Relaxed crystal structures

MnFe4F15 (C2/c), relaxed in r2SCAN+U:
{"group": "C2/c", "cell": {"a": 37.107, "b": 5.129, "c": 5.397, "beta": 95.08}, "sites": [["Mn", "4c", 0.25, 0.25, 0], ["Fe", "8f", 0.3495, 0.2499, 0.0978], ["Fe", "8f", 0.4498, 0.25, 0.1992], ["F", "8f", 0.239, 0.4603, 0.3115], ["F", "8f", 0.2994, 0.3602, 0.0456], ["F", "8f", 0.36, 0.5496, 0.3091], ["F", "8f", 0.3391, 0.0495, 0.3862], ["F", "8f", 0.3996, 0.146, 0.1484], ["F", "8f", 0.4395, 0.4497, 0.4885], ["F", "8f", 0.4601, 0.9497, 0.4099], ["F", "4e", 0, 0.8533, 0.25]]}

MnFe4F15 (C2), relaxed in r2SCAN+U:
{"group": "C2", "cell": {"a": 36.923, "b": 5.124, "c": 5.342, "beta": 93.84}, "sites": [["Mn", "4c", 0.3499, 0.25, 0.852], ["Fe", "4c", 0.2502, 0.2476, 0.7504], ["Fe", "4c", 0.3498, 0.75, 0.352], ["Fe", "4c", 0.4497, 0.2519, 0.9537], ["Fe", "4c", 0.4498, 0.7518, 0.4541], ["F", "4c", 0.239, 0.445, 0.0437], ["F", "4c", 0.2394, 0.5525, 0.5452], ["F", "4c", 0.3005, 0.3599, 0.8004], ["F", "4c", 0.2999, 0.6396, 0.2919], ["F", "4c", 0.3625, 0.5678, 0.0651], ["F", "4c", 0.3371, 0.9324, 0.6389], ["F", "4c", 0.3391, 0.0685, 0.1371], ["F", "4c", 0.3607, 0.4316, 0.567], ["F", "4c", 0.3993, 0.1405, 0.9033], ["F", "4c", 0.3997, 0.8601, 0.4125], ["F", "4c", 0.439, 0.4471, 0.2488], ["F", "4c", 0.439, 0.5552, 0.7485], ["F", "4c", 0.4602, 0.9472, 0.1586], ["F", "4c", 0.4607, 0.0556, 0.6597], ["F", "2a", 0, 0.8571, 0], ["F", "2b", 0, 0.1453, 0.5]]}

Fe4PdF15 (C2), relaxed in r2SCAN+U:
{"group": "C2", "cell": {"a": 36.851, "b": 5.113, "c": 5.373, "beta": 92.94}, "sites": [["Pd", "4c", 0.3497, 0.25, 0.855], ["Fe", "4c", 0.2493, 0.2417, 0.7501], ["Fe", "4c", 0.35, 0.75, 0.3551], ["Fe", "4c", 0.4499, 0.2573, 0.9598], ["Fe", "4c", 0.4496, 0.7572, 0.46], ["F", "4c", 0.2383, 0.4454, 0.0408], ["F", "4c", 0.2391, 0.5441, 0.5414], ["F", "4c", 0.2992, 0.372, 0.793], ["F", "4c", 0.3005, 0.629, 0.286], ["F", "4c", 0.3648, 0.5896, 0.0633], ["F", "4c", 0.335, 0.91, 0.6463], ["F", "4c", 0.337, 0.0743, 0.1622], ["F", "4c", 0.3626, 0.4253, 0.5482], ["F", "4c", 0.4002, 0.128, 0.9171], ["F", "4c", 0.3996, 0.8688, 0.4238], ["F", "4c", 0.439, 0.4544, 0.2526], ["F", "4c", 0.4386, 0.5562, 0.7521], ["F", "4c", 0.4606, 0.955, 0.1664], ["F", "4c", 0.4611, 0.0582, 0.6674], ["F", "2a", 0, 0.8667, 0], ["F", "2b", 0, 0.1494, 0.5]]}

MnFe4F15 (C2), relaxed in r2SCAN+U:
{"group": "C2", "cell": {"a": 8.886, "b": 5.112, "c": 22.573, "beta": 97.03}, "sites": [["Mn", "4c", 0.6439, 0.25, 0.9495], ["Fe", "4c", 0.4414, 0.7418, 0.8501], ["Fe", "4c", 0.2449, 0.2386, 0.7501], ["Fe", "4c", 0.0471, 0.7389, 0.6501], ["Fe", "4c", 0.8491, 0.2387, 0.55], ["F", "4c", 0.8079, 0.4755, 0.0008], ["F", "2a", 0, 0.8711, 0], ["F", "4c", 0.484, 0.0388, 0.899], ["F", "4c", 0.6, 0.5382, 0.9004], ["F", "4c", 0.7914, 0.1314, 0.9011], ["F", "4c", 0.3955, 0.4332, 0.8012], ["F", "4c", 0.289, 0.9308, 0.799], ["F", "4c", 0.0936, 0.3408, 0.8002], ["F", "4c", 0.0931, 0.043, 0.6998], ["F", "4c", 0.1987, 0.5421, 0.7003], ["F", "4c", 0.8964, 0.6341, 0.7003], ["F", "4c", 0.0007, 0.4357, 0.6001], ["F", "4c", 0.8953, 0.9354, 0.6], ["F", "4c", 0.6981, 0.344, 0.6001], ["F", "4c", 0.6973, 0.0417, 0.5], ["F", "2b", 0, 0.1333, 0.5]]}

MnFe4F15 (C2/c), relaxed in r2SCAN+U:
{"group": "C2/c", "cell": {"a": 8.859, "b": 5.094, "c": 22.577, "beta": 96.85}, "sites": [["Mn", "4c", 0.25, 0.25, 0], ["Fe", "8f", 0.4554, 0.7607, 0.0998], ["Fe", "8f", 0.6516, 0.2648, 0.1999], ["F", "8f", 0.4134, 0.4673, 0.0505], ["F", "8f", 0.2955, 0.9662, 0.0507], ["F", "8f", 0.1076, 0.3754, 0.0485], ["F", "8f", 0.5012, 0.0716, 0.1484], ["F", "8f", 0.6091, 0.5736, 0.1509], ["F", "8f", 0.3042, 0.6599, 0.1502], ["F", "8f", 0.8042, 0.4593, 0.2505], ["F", "4e", 0, 0.8706, 0.25]]}
